Relaxed structures from a DFT study of a Si dangling bond (backed by two Si and one Ge, a model of the Pb1 centre) near the interface of SiO2 on Si0.75Ge0.25(001) strained to Si

They can include metastable forms and reference structures, such as a clean host or a free molecule. Learned potentials proposed many of the starting structures, and made any amorphous part.

A reaction's end (Ge20H7O70Si113, net moment 1 μB), relaxed in r2SCAN:
210
Lattice="10.8886 0 0 0 10.8886 0 0.5327 0.1803 30.2467" pbc="T T T"
O 8.327 2.713 0.249
O 2.813 8.201 0.155
Si 4.397 4.12 0.638
Si 1.654 7.106 0.597
Si 3.934 9.322 0.632
Si 1.279 1.285 0.712
Si 7.249 1.57 0.763
Si 9.44 3.784 0.84
Si 7.449 7.384 0.762
Si 9.141 9.108 0.751
Si 2.809 5.421 1.849
Si 5.579 8.21 1.946
Si 2.826 0.046 1.97
Si 8.319 5.531 1.968
Si 0.095 8.209 1.967
Si 5.681 2.776 2.051
Si 8.291 10.857 2.098
Si 0.045 2.614 2.181
Si 4.214 1.412 3.324
Si 1.498 4.078 3.321
Si 4.202 6.782 3.262
Si 1.469 9.561 3.343
Si 6.997 4.158 3.397
Si 9.698 6.814 3.376
Si 6.85 9.559 3.41
Si 9.612 1.285 3.524
Si 2.876 2.768 4.711
Ge 5.533 5.454 4.746
Si 2.869 8.181 4.655
Si 8.296 8.196 4.711
Ge 5.507 0.033 4.789
Si 8.308 2.766 4.781
Ge 0.137 5.421 4.76
Ge 0.127 10.827 4.843
Ge 1.532 6.845 6.13
Ge 6.945 6.848 6.146
Si 4.153 9.511 6.141
Ge 1.524 1.401 6.153
Ge 6.927 1.421 6.178
Si 4.189 4.087 6.158
Si 9.658 4.074 6.179
Si 9.609 9.486 6.192
Si 11.012 2.735 7.547
Si 8.302 5.444 7.529
Si 2.865 5.456 7.539
Si 5.544 8.205 7.525
Si 11.003 8.164 7.535
Si 2.852 10.885 7.541
Si 8.291 10.898 7.545
Si 5.547 2.768 7.555
Si 4.196 1.392 8.89
Si 9.635 1.388 8.911
Si 1.508 4.072 8.884
Si 6.945 4.096 8.907
Si 4.203 6.842 8.904
Si 9.65 6.807 8.893
Si 1.476 9.528 8.89
Si 6.915 9.546 8.893
Si 8.292 8.188 10.229
Si 2.874 2.753 10.271
Si 8.297 2.756 10.298
Ge 10.999 5.398 10.266
Ge 5.566 5.455 10.293
Si 2.852 8.21 10.271
Ge 5.545 10.921 10.29
Ge 10.995 10.886 10.288
Si 9.592 9.52 11.645
Ge 1.527 1.388 11.687
Ge 6.919 1.421 11.738
Si 4.204 4.085 11.693
Si 9.646 4.074 11.713
Ge 1.519 6.783 11.653
Ge 6.968 6.85 11.697
Si 4.164 9.579 11.682
Si 10.931 8.11 12.941
Si 5.554 8.258 13.004
Si 11.035 2.735 13.062
Si 5.515 2.786 13.147
Si 2.908 5.45 13.087
Si 8.317 5.444 13.096
Si 2.852 10.911 13.133
Si 8.282 10.87 13.065
Si 1.422 9.391 14.263
Si 9.688 1.327 14.374
Si 1.54 4.068 14.422
Si 4.267 6.912 14.39
Si 9.643 6.851 14.446
Si 6.876 9.551 14.438
Si 6.94 4.137 14.483
Si 4.173 1.428 14.564
Si 10.961 10.657 15.625
Si 8.348 2.72 15.734
Si 2.81 8.193 15.716
Ge 11.081 5.491 15.768
Ge 5.755 5.734 15.844
Si 8.251 8.215 15.797
Si 3.008 2.984 15.943
Ge 5.581 10.941 15.916
O 1.321 0.452 16.473
H 10.763 2.373 16.64
Si 9.533 4.258 17.028
Si 4.188 4.613 17.093
Si 1.803 6.607 17.118
Si 3.989 9.618 17.123
Si 9.39 9.739 17.098
Si 7.296 1.19 17.166
Si 0.917 1.701 17.427
O 2.274 2.574 17.413
Ge 6.96 7.141 17.502
O 8.376 10.929 17.636
O 2.994 5.607 17.651
H 3.138 10.511 17.95
O 10.214 3.717 18.446
O 5.01 3.998 18.36
O 1.076 7.218 18.445
O 9.93 8.94 18.436
O 6.782 2.011 18.482
Si 5.369 8.536 18.611
O 0.349 1.11 18.802
Si 6.296 3.409 19.138
H 10.401 4.401 19.099
O 7.54 4.461 19.224
Si 10.618 7.684 19.199
O 9.606 6.392 19.283
Si 7.996 6.026 19.412
O 5.955 9.83 19.468
O 4.761 7.512 19.758
Si 10.902 1.23 20.372
O 5.796 3.118 20.629
O 9.308 1.155 20.709
O 11.051 8.169 20.678
O 0.628 2.616 20.898
O 4.641 0.777 21.015
O 7.72 6.353 20.994
Si 5.633 10.393 20.959
O 0.693 10.805 21.055
O 3.218 2.933 21.271
Si 4.545 7.657 21.363
Si 4.686 2.326 21.486
O 1.571 4.963 21.615
O 7.024 10.878 21.599
O 3.016 7.259 21.708
Si 10.929 9.451 21.659
Si 1.744 3.342 21.803
O 4.912 9.186 21.776
Si 8.58 0.248 21.853
O 9.344 9.709 21.902
O 5.485 6.657 22.206
Si 6.985 6.109 22.424
Si 2.312 6.066 22.543
O 6.972 4.544 22.866
O 5.192 2.512 23.016
O 0.78 9.153 23.054
O 8.73 0.989 23.274
O 1.457 2.847 23.311
O 3.453 5.236 23.337
O 7.654 6.962 23.628
O 1.323 6.672 23.659
Si 6.19 3.496 23.838
H 1.922 3.248 24.053
Si 0.641 8.03 24.203
O 9.989 7.711 24.471
Si 8.086 1.215 24.731
O 7.195 2.566 24.693
O 5.326 4.369 24.894
Si 3.905 5.125 24.876
Si 8.554 7.209 24.949
O 7.191 10.8 25.142
O 2.735 4.216 25.545
O 4.032 6.585 25.544
O 1.316 8.552 25.558
O 9.318 1.442 25.753
O 8.696 5.805 25.761
O 7.953 8.368 25.919
O 5.434 8.836 25.941
H 2.777 10.567 26.032
Si 6.879 9.562 26.151
O 0.749 2.702 26.394
Si 4.537 7.668 26.642
Si 2.119 9.418 26.662
Si 10.149 2.241 26.878
Si 2.026 3.579 26.85
O 9.345 3.611 27.23
Si 8.957 5.189 27.236
O 3.248 8.409 27.286
O 3.109 2.628 27.576
O 6.918 10.195 27.649
O 5.282 4.163 27.654
O 5.4 6.841 27.746
O 1.626 4.798 27.822
O 1.09 9.964 27.788
O 10.174 6.036 27.923
O 5.364 1.458 27.974
O 10.346 1.195 28.107
O 7.597 5.364 28.084
Si 4.561 2.831 28.253
Si 6.011 5.457 28.333
Si 6.15 0.246 28.721
Si 0.573 5.548 28.788
Si 11.019 10.775 28.806
O 9.908 9.757 29.417
O 1.372 6.756 29.508
O 5.101 10.207 29.539
H 7.697 7.336 29.573
O 7.22 0.949 29.701
O 4.411 3.129 29.841
O 10.913 4.474 29.855
O 5.741 5.386 29.937
H 2.332 2.415 29.972
O 0.956 0.35 30.111

A reaction's end (Ge20H7O70Si113, net moment 1 μB), relaxed in r2SCAN:
210
Lattice="10.8886 0 0 0 10.8886 0 0.5327 0.1803 30.2467" pbc="T T T"
O 8.322 2.714 0.248
O 2.814 8.198 0.154
Si 4.405 4.115 0.639
Si 1.657 7.099 0.59
Si 3.933 9.322 0.631
Si 1.282 1.276 0.709
Si 9.14 9.109 0.744
Si 7.248 1.567 0.76
Si 9.441 3.781 0.831
Si 7.452 7.382 0.756
Si 2.814 5.418 1.845
Si 5.58 8.207 1.94
Si 2.826 0.042 1.973
Si 8.321 5.527 1.963
Si 0.094 8.204 1.959
Si 5.681 2.768 2.054
Si 8.29 10.853 2.094
Si 0.046 2.609 2.172
Si 4.213 1.406 3.327
Si 1.5 4.073 3.314
Si 4.203 6.78 3.257
Si 1.467 9.555 3.34
Si 6.998 4.154 3.394
Si 9.699 6.81 3.372
Si 6.85 9.555 3.406
Si 9.611 1.282 3.517
Si 2.873 2.765 4.709
Ge 5.532 5.451 4.741
Si 2.869 8.176 4.651
Si 8.296 8.191 4.708
Si 8.31 2.761 4.777
Ge 0.139 5.415 4.756
Ge 0.122 10.824 4.838
Ge 5.507 10.914 4.789
Ge 1.516 1.401 6.149
Ge 1.534 6.839 6.127
Ge 6.942 6.845 6.143
Si 4.151 9.505 6.139
Ge 6.929 1.415 6.174
Si 4.189 4.084 6.154
Si 9.66 4.065 6.176
Si 9.607 9.482 6.189
Si 5.545 2.763 7.548
Si 8.301 5.435 7.52
Si 2.867 5.453 7.539
Si 5.541 8.199 7.527
Si 11.002 8.159 7.529
Si 2.841 10.879 7.53
Si 8.291 10.892 7.545
Si 11.011 2.733 7.557
Si 4.181 1.387 8.87
Si 9.633 1.378 8.917
Si 1.51 4.078 8.893
Si 6.946 4.089 8.899
Si 4.202 6.837 8.91
Si 9.65 6.797 8.879
Si 1.474 9.521 8.887
Si 6.913 9.542 8.893
Si 8.294 8.169 10.217
Si 2.877 2.746 10.269
Si 8.293 2.752 10.296
Ge 5.569 5.444 10.291
Ge 11.001 5.414 10.274
Si 2.847 8.208 10.277
Ge 5.52 10.917 10.268
Ge 10.993 10.87 10.295
Si 9.593 9.483 11.643
Ge 1.529 1.382 11.683
Ge 6.879 1.423 11.707
Si 4.208 4.076 11.694
Si 9.654 4.071 11.704
Ge 1.508 6.806 11.68
Ge 6.975 6.837 11.693
Si 4.161 9.577 11.684
Si 10.938 8.129 13.015
Si 5.553 8.241 12.992
Si 8.216 10.829 12.983
Si 11.034 2.727 13.055
Si 2.902 5.44 13.073
Si 8.334 5.439 13.095
Si 2.857 10.918 13.139
Si 5.518 2.789 13.166
Si 9.601 1.292 14.248
Si 1.423 9.454 14.333
Si 1.547 4.061 14.423
Si 4.266 6.893 14.369
Si 6.875 9.528 14.425
Si 6.967 4.14 14.492
Si 9.645 6.817 14.493
Si 4.167 1.433 14.581
Si 10.892 10.774 15.601
Si 8.362 2.663 15.694
Si 2.814 8.169 15.703
Ge 11.086 5.443 15.824
Ge 5.767 5.743 15.834
Si 8.265 8.219 15.805
Ge 5.579 10.92 15.897
Si 2.999 2.986 15.981
O 1.016 0.953 16.326
Si 10.015 3.682 16.963
Si 7.299 1.156 17.14
Si 4.221 4.607 17.095
Si 1.832 6.587 17.128
Si 3.972 9.615 17.101
Si 9.417 9.752 17.094
Si 0.739 2.071 17.475
O 2.249 2.688 17.474
Ge 6.947 7.164 17.506
O 8.37 10.904 17.647
O 3.045 5.62 17.661
H 3.039 10.543 17.801
O 6.791 1.99 18.447
O 5.066 4.013 18.358
O 1.128 7.235 18.445
O 9.991 8.96 18.415
Si 5.359 8.569 18.621
O 11.152 1.243 18.781
Si 6.369 3.408 19.096
O 7.646 4.426 19.1
O 9.626 6.403 19.19
Si 10.646 7.677 19.169
Si 8.049 5.994 19.363
O 5.965 9.861 19.462
O 4.76 7.552 19.772
Si 10.91 1.267 20.373
O 5.906 3.141 20.608
O 11.048 8.151 20.663
O 9.332 1.227 20.772
O 0.694 2.63 20.898
O 7.745 6.285 20.947
Si 5.652 10.44 20.95
O 4.665 0.829 20.98
O 0.696 10.801 20.972
O 3.302 3.029 21.168
Si 4.75 2.382 21.436
Si 4.576 7.703 21.379
O 1.611 5.002 21.616
Si 10.927 9.458 21.607
O 7.038 10.935 21.591
Si 1.835 3.386 21.739
O 3.05 7.308 21.745
O 4.935 9.238 21.779
O 9.345 9.727 21.845
Si 8.595 0.275 21.873
O 5.541 6.71 22.201
Si 7.028 6.112 22.398
Si 2.335 6.108 22.555
O 6.975 4.565 22.88
O 5.186 2.565 22.984
O 0.776 9.188 23.01
O 8.754 0.935 23.327
O 1.616 2.85 23.26
O 3.469 5.278 23.358
O 1.311 6.707 23.648
O 7.746 6.972 23.572
H 10.78 3.333 23.811
Si 6.196 3.511 23.84
H 2.149 3.207 23.983
O 9.909 3.647 24.101
H 10 4.597 24.205
Si 0.662 8.089 24.185
O 10.02 7.78 24.516
O 7.157 2.542 24.693
Si 8.069 1.21 24.756
O 5.332 4.379 24.904
Si 3.91 5.128 24.898
Si 8.575 7.244 24.935
O 7.139 10.803 25.138
O 2.739 4.186 25.527
O 1.387 8.636 25.501
O 4.007 6.574 25.595
O 8.733 5.836 25.741
O 9.255 1.381 25.84
O 7.921 8.373 25.896
O 5.405 8.831 25.956
Si 6.848 9.567 26.147
H 2.832 10.621 26.109
O 0.749 2.665 26.384
Si 4.515 7.672 26.676
Si 2.136 9.46 26.673
Si 2.014 3.559 26.835
Si 10.133 2.246 26.875
O 9.353 3.628 27.233
Si 8.963 5.203 27.22
O 3.226 8.419 27.314
O 3.104 2.629 27.578
O 6.904 10.19 27.649
O 5.27 4.173 27.656
O 1.602 4.792 27.787
O 5.38 6.853 27.784
O 1.06 9.979 27.766
O 10.169 6.052 27.928
O 5.363 1.465 27.972
O 7.587 5.385 28.041
O 10.357 1.236 28.139
Si 4.556 2.836 28.253
Si 6.009 5.462 28.334
Si 6.144 0.248 28.719
Si 0.571 5.544 28.777
Si 11.011 10.794 28.804
O 9.901 9.772 29.414
O 1.387 6.74 29.498
O 5.09 10.215 29.538
H 7.701 7.329 29.568
O 7.216 0.947 29.699
O 4.409 3.131 29.841
O 10.915 4.471 29.846
O 5.77 5.369 29.942
H 2.334 2.405 29.968
O 0.971 0.33 30.111

A reaction's end (Ge20H7O70Si113, net moment 1 μB), relaxed in r2SCAN:
210
Lattice="10.8886 0 0 0 10.8886 0 0.5327 0.1803 30.2467" pbc="T T T"
O 2.81 8.208 0.144
O 8.326 2.717 0.245
Si 4.399 4.126 0.639
Si 1.651 7.114 0.588
Si 3.936 9.329 0.616
Si 1.276 1.299 0.709
Si 9.14 9.114 0.741
Si 7.248 1.574 0.76
Si 9.437 3.791 0.833
Si 7.449 7.39 0.754
Si 2.804 5.426 1.841
Si 5.575 8.214 1.936
Si 2.824 0.051 1.958
Si 8.315 5.535 1.962
Si 0.091 8.213 1.962
Si 5.68 2.779 2.051
Si 8.288 10.859 2.092
Si 0.042 2.624 2.178
Si 4.209 1.413 3.318
Si 1.495 4.085 3.317
Si 4.197 6.787 3.253
Si 1.467 9.565 3.334
Si 6.994 4.162 3.394
Si 9.694 6.816 3.371
Si 6.845 9.561 3.403
Si 9.608 1.289 3.516
Si 2.863 8.182 4.648
Si 2.87 2.769 4.704
Ge 5.525 5.456 4.738
Si 8.289 8.196 4.705
Ge 5.5 0.031 4.784
Si 8.304 2.766 4.776
Ge 0.131 5.421 4.758
Ge 0.12 10.829 4.835
Ge 1.515 1.403 6.145
Ge 1.527 6.845 6.125
Ge 6.936 6.849 6.14
Si 4.145 9.509 6.136
Ge 6.92 1.42 6.171
Si 4.182 4.087 6.151
Si 9.652 4.069 6.177
Si 9.602 9.487 6.184
Si 11.005 2.73 7.549
Si 5.538 2.766 7.547
Si 8.291 5.439 7.52
Si 2.857 5.454 7.535
Si 5.532 8.201 7.522
Si 10.993 8.162 7.528
Si 2.836 10.88 7.531
Si 8.281 10.894 7.539
Si 4.177 1.389 8.871
Si 9.629 1.375 8.91
Si 1.499 4.075 8.886
Si 6.936 4.092 8.9
Si 4.193 6.836 8.904
Si 9.638 6.803 8.88
Si 1.466 9.521 8.887
Si 6.902 9.545 8.888
Si 8.277 8.174 10.219
Si 2.864 2.744 10.265
Si 8.293 2.752 10.285
Ge 5.554 5.445 10.292
Ge 10.988 5.407 10.263
Si 2.837 8.203 10.272
Ge 5.517 10.919 10.272
Ge 10.977 10.861 10.296
Ge 1.513 1.376 11.675
Ge 6.897 1.419 11.702
Si 4.195 4.071 11.692
Si 9.64 4.073 11.702
Ge 1.5 6.789 11.667
Ge 6.957 6.843 11.695
Si 9.578 9.475 11.654
Si 4.149 9.574 11.678
Si 11.027 2.731 13.046
Si 10.909 8.08 13
Si 5.541 8.25 13
Si 8.226 10.838 13.012
Si 5.527 2.783 13.141
Si 2.885 5.432 13.077
Si 8.312 5.439 13.093
Si 2.828 10.898 13.128
Si 9.607 1.321 14.281
Si 1.372 9.421 14.299
Si 1.531 4.053 14.429
Si 4.235 6.905 14.366
Si 6.866 9.536 14.441
Si 4.18 1.413 14.526
Si 6.938 4.155 14.49
Si 9.629 6.779 14.513
Si 10.888 10.76 15.606
Si 8.316 2.669 15.709
Si 2.751 8.154 15.694
Ge 5.742 5.767 15.829
Si 8.271 8.228 15.808
Si 3.057 2.971 15.907
Ge 11.038 5.354 15.87
Ge 5.531 10.909 15.91
O 1.22 0.75 16.285
H 10.04 1.719 17.03
Si 10.104 3.416 17.044
Si 4.187 4.623 17.064
Si 1.772 6.561 17.125
Si 3.905 9.599 17.097
Si 9.394 9.778 17.114
Si 7.247 1.155 17.151
Si 0.96 1.851 17.447
O 2.439 2.533 17.421
Ge 6.905 7.205 17.483
O 2.996 5.603 17.647
O 8.287 10.875 17.662
H 3.002 10.51 17.849
O 4.994 4.008 18.341
O 1.079 7.232 18.436
O 9.991 9.014 18.441
O 6.786 2.035 18.456
Si 5.303 8.568 18.605
O 9.949 3.624 18.662
O 0.576 1.129 18.835
H 9.057 3.72 19.026
Si 6.281 3.428 19.103
O 7.531 4.499 19.132
O 9.546 6.473 19.173
Si 10.616 7.703 19.177
Si 7.971 6.084 19.368
O 5.898 9.871 19.43
O 4.745 7.539 19.769
Si 11.001 1.216 20.378
O 5.837 3.158 20.613
O 9.388 1.135 20.655
O 11.037 8.139 20.677
Si 5.647 10.428 20.936
O 4.671 0.82 21.017
O 0.679 2.584 20.983
O 7.72 6.348 20.962
O 0.742 10.763 21.054
O 3.266 2.989 21.262
Si 4.558 7.692 21.378
Si 4.724 2.37 21.48
O 7.07 10.896 21.512
O 1.598 4.975 21.66
O 3.037 7.287 21.746
Si 10.947 9.426 21.656
Si 8.622 0.26 21.803
Si 1.794 3.356 21.837
O 4.94 9.223 21.772
O 9.367 9.714 21.902
O 5.517 6.7 22.21
Si 7.011 6.136 22.412
Si 2.348 6.077 22.574
O 6.999 4.576 22.867
O 5.237 2.544 23.008
O 0.792 9.125 23.053
O 8.733 1.019 23.22
O 1.568 2.849 23.352
O 3.508 5.254 23.35
O 7.709 6.992 23.597
O 1.374 6.67 23.712
Si 6.228 3.522 23.841
H 2.021 3.281 24.084
Si 0.675 8.029 24.227
O 10.032 7.695 24.517
Si 8.118 1.227 24.694
O 7.236 2.585 24.684
O 5.368 4.382 24.91
Si 3.947 5.14 24.892
Si 8.575 7.217 24.947
O 7.223 10.814 25.116
O 2.773 4.233 25.559
O 4.067 6.6 25.559
O 1.353 8.59 25.563
O 9.362 1.443 25.705
O 8.669 5.808 25.755
O 7.97 8.384 25.905
O 5.456 8.856 25.936
Si 6.902 9.583 26.134
H 2.812 10.599 26.068
O 0.767 2.72 26.386
Si 4.568 7.688 26.65
Si 2.152 9.442 26.68
Si 10.166 2.244 26.849
Si 2.043 3.592 26.851
O 9.347 3.605 27.201
Si 8.957 5.183 27.222
O 3.279 8.427 27.298
O 3.116 2.633 27.581
O 6.937 10.221 27.63
O 5.278 4.181 27.658
O 1.639 4.807 27.825
O 5.434 6.861 27.754
O 1.115 9.971 27.806
O 10.18 6.031 27.898
O 5.374 1.472 27.969
O 10.352 1.194 28.077
O 7.608 5.349 28.092
Si 4.567 2.842 28.254
Si 6.023 5.466 28.338
Si 6.158 0.255 28.71
Si 0.573 5.554 28.778
Si 11.021 10.786 28.8
O 9.91 9.765 29.407
O 1.361 6.767 29.501
O 5.109 10.207 29.52
H 7.699 7.34 29.565
O 7.222 0.952 29.699
O 4.419 3.133 29.842
O 10.905 4.483 29.845
O 5.747 5.394 29.942
H 2.333 2.428 29.97
O 0.937 0.375 30.113

A reaction's end (Ge20H7O70Si113, net moment 1 μB), relaxed in HSE06:
210
Lattice="10.8886 0 0 0 10.8886 0 0.5327 0.1803 30.2467" pbc="T T T"
O 2.823 8.19 0.184
O 8.32 2.715 0.279
Si 4.412 4.122 0.649
Si 1.667 7.092 0.614
Si 1.287 1.264 0.722
Si 3.938 9.315 0.656
Si 7.248 1.565 0.778
Si 7.463 7.38 0.788
Si 9.152 9.111 0.764
Si 9.443 3.777 0.857
Si 2.827 5.42 1.866
Si 2.822 0.029 1.993
Si 8.325 5.523 1.989
Si 0.1 8.198 1.976
Si 5.588 8.203 1.961
Si 5.679 2.766 2.065
Si 8.292 10.851 2.108
Si 0.053 2.6 2.184
Si 4.211 1.403 3.336
Si 1.508 4.067 3.322
Si 4.209 6.78 3.276
Si 6.997 4.149 3.406
Si 9.703 6.808 3.387
Si 1.469 9.546 3.358
Si 6.856 9.552 3.419
Si 9.614 1.28 3.528
Si 2.877 2.762 4.718
Si 2.873 8.172 4.665
Si 8.3 8.19 4.716
Si 8.312 2.758 4.784
Ge 0.145 5.409 4.763
Ge 5.535 5.447 4.753
Ge 0.123 10.82 4.848
Ge 5.508 10.912 4.796
Ge 1.538 6.834 6.136
Si 4.154 9.503 6.147
Ge 1.517 1.399 6.157
Ge 6.931 1.413 6.18
Si 4.189 4.08 6.163
Si 9.662 4.062 6.181
Ge 6.946 6.843 6.151
Si 9.607 9.479 6.198
Si 2.87 5.449 7.546
Si 8.305 5.431 7.522
Si 5.542 8.198 7.531
Si 11.003 8.156 7.532
Si 2.844 10.876 7.534
Si 8.292 10.889 7.549
Si 11.011 2.731 7.561
Si 5.547 2.761 7.552
Si 4.182 1.386 8.87
Si 9.632 1.377 8.917
Si 1.511 4.075 8.894
Si 6.949 4.086 8.898
Si 4.202 6.837 8.911
Si 9.65 6.795 8.878
Si 1.475 9.518 8.886
Si 6.915 9.539 8.894
Si 8.295 8.166 10.212
Si 2.878 2.744 10.265
Si 8.293 2.75 10.293
Ge 5.57 5.442 10.286
Ge 11.003 5.413 10.271
Si 2.846 8.207 10.274
Ge 5.522 10.916 10.267
Ge 10.993 10.867 10.29
Si 9.592 9.48 11.636
Ge 1.529 1.379 11.677
Ge 6.88 1.422 11.707
Si 4.208 4.074 11.686
Si 9.652 4.07 11.697
Ge 1.509 6.805 11.68
Ge 6.975 6.837 11.688
Si 4.158 9.577 11.678
Si 11.031 2.728 13.041
Si 10.935 8.13 13.009
Si 5.548 8.241 12.981
Si 8.22 10.822 12.977
Si 2.905 5.436 13.065
Si 8.332 5.437 13.085
Si 2.856 10.915 13.133
Si 5.514 2.789 13.159
Si 9.606 1.292 14.234
Si 1.422 9.454 14.325
Si 1.543 4.059 14.407
Si 4.264 6.893 14.357
Si 6.869 9.526 14.411
Si 6.962 4.141 14.478
Si 9.636 6.82 14.478
Si 4.161 1.432 14.57
Si 10.888 10.773 15.589
Si 8.357 2.66 15.665
Si 2.815 8.167 15.692
Ge 11.085 5.447 15.796
Ge 5.766 5.747 15.823
Si 8.248 8.212 15.789
Ge 5.574 10.918 15.882
Si 2.988 2.984 15.965
O 1.007 0.926 16.346
Si 10.014 3.678 16.923
Si 7.299 1.159 17.117
Si 4.214 4.605 17.075
Si 1.828 6.583 17.111
Si 3.974 9.611 17.091
Si 9.403 9.747 17.064
Si 0.731 2.073 17.46
O 2.24 2.686 17.45
Ge 6.941 7.162 17.504
O 3.039 5.616 17.638
O 8.367 10.904 17.615
H 3.039 10.539 17.786
O 5.068 4.011 18.33
O 6.797 2.002 18.416
O 1.116 7.229 18.421
O 9.985 8.949 18.374
Si 5.355 8.573 18.62
O 11.13 1.293 18.787
Si 6.365 3.411 19.075
O 7.638 4.431 19.092
Si 10.641 7.682 19.146
O 9.621 6.411 19.19
Si 8.049 5.993 19.365
O 5.956 9.865 19.456
O 4.761 7.563 19.776
Si 10.904 1.298 20.378
O 5.894 3.137 20.581
O 11.052 8.181 20.626
O 9.332 1.256 20.794
O 0.693 2.652 20.909
O 7.75 6.273 20.949
Si 5.652 10.447 20.941
O 4.662 0.831 20.97
O 0.691 10.825 20.955
O 3.298 3.031 21.167
Si 4.745 2.383 21.42
Si 4.587 7.716 21.382
O 1.626 5.015 21.625
Si 10.925 9.479 21.578
O 7.039 10.945 21.571
Si 1.839 3.401 21.744
O 3.067 7.316 21.752
O 4.94 9.25 21.777
O 9.343 9.74 21.813
Si 8.592 0.283 21.869
O 5.562 6.737 22.205
Si 7.038 6.117 22.403
Si 2.34 6.125 22.562
O 6.954 4.574 22.886
O 5.188 2.563 22.964
O 0.765 9.204 22.983
O 8.74 0.905 23.338
O 1.62 2.865 23.262
O 3.464 5.298 23.376
O 1.31 6.737 23.638
O 7.772 6.96 23.577
H 10.777 3.353 23.781
Si 6.184 3.506 23.832
H 2.146 3.22 23.987
O 9.896 3.656 24.038
H 9.979 4.594 24.207
Si 0.663 8.121 24.169
O 10.027 7.815 24.523
O 7.148 2.536 24.675
Si 8.06 1.209 24.761
O 5.309 4.349 24.904
Si 3.904 5.125 24.91
Si 8.591 7.259 24.94
O 7.13 10.811 25.167
O 2.724 4.199 25.54
O 1.399 8.684 25.469
O 4.027 6.564 25.61
O 9.246 1.401 25.838
O 8.771 5.86 25.756
O 7.917 8.382 25.892
O 5.406 8.827 25.983
H 2.848 10.639 26.144
Si 6.845 9.57 26.166
O 0.746 2.669 26.4
Si 4.512 7.667 26.691
Si 2.137 9.471 26.672
Si 2.01 3.563 26.848
Si 10.129 2.249 26.881
O 9.357 3.638 27.235
Si 8.973 5.214 27.231
O 3.212 8.41 27.304
O 3.11 2.642 27.584
O 5.289 4.166 27.671
O 6.894 10.191 27.668
O 1.593 4.784 27.808
O 5.365 6.846 27.806
O 1.05 9.973 27.762
O 5.351 1.463 28.007
O 7.588 5.402 28.031
O 10.172 6.048 27.962
O 10.347 1.223 28.132
Si 4.556 2.842 28.268
Si 6.014 5.461 28.345
Si 6.142 0.248 28.743
Si 0.573 5.537 28.804
Si 11.011 10.79 28.805
O 9.912 9.77 29.436
O 1.399 6.722 29.528
H 7.716 7.319 29.601
O 5.101 10.214 29.572
O 7.215 0.95 29.717
O 4.395 3.154 29.85
O 10.914 4.471 29.876
H 2.37 2.393 30.002
O 5.787 5.364 29.952
O 0.979 0.342 30.098
